Crystal record: Mg3Ag2P2Te (P4/mmm)

Mg3Ag2P2Te was modelled from Mg3Ag2P2S (P4/mmm; itself a randomly generated crystal) by replacing S by Te.

How was it computed?
The geometry is from r2SCAN (VASP, 450 eV cutoff) under symmetry constraints. Values from PBEsol (VASP) and the machine-learned potential SevenNet-l3i5 follow a separate relaxation.

Computing times, on virtual CPUs of a shared Intel Xeon server
Method | k-points | One run
r2SCAN (VASP) | 10×10×4 | not given
r2SCAN (GPAW) | 10×10×4 | 3.3 min on 8 CPUs
PBEsol (VASP) | 10×10×4 | not given
SCAN (VASP) | 10×10×4 | not given
SevenNet-l3i5 | n/a | under 1 s on 1 CPU
One run is the wall time to compute the 8-atom cell from scratch, at fixed geometry with those k-points, plus any analysis of its bands, orbitals and charges, which differs between methods.

A machine-learned potential finds that this structure, once disturbed, distorts and gains at least 104 meV per atom. The formation energy's elemental references include orthorhombic P. The density of states is a broadened average over interpolated bands, and can be 20% or more from the value at the Fermi level itself.

Where are the atoms?
{"space_group": "P4/mmm (No. 123)", "abc_angstrom": [4.024, 4.024, 9.831], "angles": [90, 90, 90], "sites": [["Mg", "2h", 0.5, 0.5, 0.2175], ["Mg", "1b", 0, 0, 0.5], ["P", "2g", 0, 0, 0.2], ["Te", "1d", 0.5, 0.5, 0.5], ["Ag", "2f", 0, 0.5, 0]]}

What is known of its stability?
At 0 K, SevenNet-l3i5 finds it unstable against strain.

What does the calculation predict?
Property | r2SCAN | PBEsol | SevenNet-l3i5
Formation energy (eV/atom) | −0.361 | −0.320 | −0.322
Volume per atom (Å³) | 19.90 | 19.52 | 19.99
Density of states at E_F (states/eV per atom) | 0.40 | 0.40 | n/a

It has no band gap in r2SCAN, and the states at the Fermi level are mainly P p and Ag d. Local-orbital optB88-vdW in the program CP2K has no result, as it failed a test of convergence.